Relaxed structures: R-3c GaF3(01-12) on Pbcn BiVO4(010)

1 cell of GaF3(01-12) on 1 of BiVO4(010), with [2-1-10] along [100]; the film is strained by +3.8% and +1.0% in the plane and +0.2% along its normal. The learned potential PET-MAD placed the film on the substrate, for up to three pairs of terminations. DFT then relaxed up to 6 Å on each side of the interface, with the rest of the substrate held and the rest of the film rigid, and the same atoms of each slab alone.

The interface (8 Bi, 36 F, 12 Ga, 32 O and 8 V atoms), relaxed in r2SCAN+rVV10:
96
Lattice="5.0138 0 0 0 5.2567 0 0 0 57.6" pbc="T T F"
O 3.266 0.197 6.589
O 1.741 2.43 6.596
V 2.506 1.311 7.545
Bi 0.001 3.939 7.564
O 1.23 0.415 8.463
O 3.788 2.207 8.458
O 1.199 3.08 9.309
O 3.816 4.799 9.306
V 2.506 3.944 10.146
Bi 0 1.316 10.256
O 3.222 2.84 11.179
O 1.792 5.048 11.181
O 4.276 0.214 12.536
O 0.737 2.415 12.536
Bi 2.507 3.942 13.431
V 0 1.314 13.583
O 1.279 0.438 14.439
O 3.735 2.19 14.439
O 1.279 3.066 15.248
O 3.735 4.819 15.248
V 0 3.942 16.104
Bi 2.507 1.314 16.257
O 4.276 2.842 17.152
O 0.737 5.043 17.152
O 3.244 0.214 18.498
O 1.769 2.415 18.498
Bi 0 3.942 19.393
V 2.507 1.314 19.546
O 1.228 0.438 20.401
O 3.786 2.19 20.401
O 1.228 3.066 21.211
O 3.786 4.819 21.211
V 2.507 3.942 22.067
Bi 0 1.314 22.219
O 3.244 2.842 23.114
O 1.769 5.043 23.114
O 0.69 2.478 24.413
O 4.301 0.21 24.513
Bi 2.535 3.978 25.389
V 0.035 1.369 25.483
O 1.405 0.554 26.269
O 3.762 2.152 26.372
O 1.152 3.167 27.192
O 3.632 4.683 27.313
Bi 2.515 1.231 28.127
V 0.006 3.947 28.228
O 0.763 0.02 28.832
O 4.708 2.81 29.494
F 3.289 5.137 29.834
F 1.73 1.655 30.995
F 1.198 4.298 31.23
Ga 0.169 2.737 31.394
Ga 2.725 0.079 31.579
F 4.246 1.172 31.856
F 3.684 3.752 31.972
F 0.774 2.799 33.236
F 2.107 0.283 33.305
F 3.704 1.93 34.632
F 4.247 4.559 34.614
Ga 0.224 2.981 35.025
Ga 2.731 0.361 35.071
F 1.192 1.402 35.486
F 1.752 4.04 35.48
F 3.367 0.533 36.808
F 4.607 3.158 36.809
F 1.755 2.284 38.131
F 1.194 4.916 38.129
Ga 2.729 0.713 38.577
Ga 0.224 3.347 38.579
F 4.259 1.777 39.02
F 3.699 4.396 39.026
F 2.1 0.896 40.349
F 0.86 3.528 40.348
F 4.262 0.022 41.671
F 3.701 2.654 41.669
Ga 2.73 1.084 42.119
Ga 0.222 3.707 42.117
F 1.192 2.134 42.566
F 1.752 4.771 42.56
F 3.367 1.265 43.888
F 4.607 3.89 43.889
F 1.194 0.392 45.209
F 1.755 3.016 45.211
Ga 2.735 1.438 45.617
Ga 0.233 4.072 45.69
F 4.242 2.504 46.092
F 3.717 5.133 46.094
F 2.057 1.569 47.351
F 0.794 4.196 47.507
F 4.294 0.657 48.808
F 3.814 3.161 48.846
Ga 2.76 1.664 49.05
Ga 0.294 4.315 49.38
F 1.869 0.169 49.656
F 1.409 2.744 49.712
F 4.708 4.45 51.009

The strained slab of R-3c GaF3(01-12) alone (36 F and 12 Ga atoms), relaxed in r2SCAN+rVV10:
48
Lattice="5.0138 0 0 0 5.2567 0 0 0 34.56" pbc="T T F"
F 3.252 5.238 6.618
F 1.543 1.687 7.917
F 1.081 4.264 7.973
Ga 2.66 0.115 8.25
Ga 0.194 2.767 8.578
F 4.153 1.267 8.783
F 3.671 3.77 8.817
F 2.158 0.236 10.119
F 0.894 2.862 10.278
F 3.716 1.927 11.537
F 4.241 4.55 11.536
Ga 2.716 0.358 11.939
Ga 0.213 2.988 12.012
F 1.189 1.406 12.419
F 1.749 4.043 12.414
F 3.363 0.537 13.741
F 4.603 3.162 13.743
F 1.751 2.288 15.065
F 1.191 4.92 15.062
Ga 2.725 0.717 15.51
Ga 0.22 3.35 15.512
F 4.256 1.78 15.954
F 3.696 4.4 15.959
F 2.096 0.899 17.283
F 0.856 3.531 17.281
F 4.258 0.025 18.605
F 3.698 2.657 18.602
Ga 2.727 1.088 19.052
Ga 0.219 3.711 19.051
F 1.189 2.138 19.499
F 1.749 4.775 19.494
F 3.363 1.269 20.821
F 4.603 3.893 20.823
F 1.191 0.395 22.142
F 1.751 3.02 22.145
Ga 2.731 1.441 22.55
Ga 0.23 4.076 22.623
F 4.239 2.508 23.025
F 3.714 5.136 23.027
F 2.053 1.572 24.284
F 0.791 4.199 24.44
F 4.29 0.66 25.741
F 3.81 3.164 25.779
Ga 2.756 1.667 25.983
Ga 0.29 4.318 26.313
F 1.865 0.172 26.589
F 1.405 2.747 26.645
F 4.704 4.453 27.942
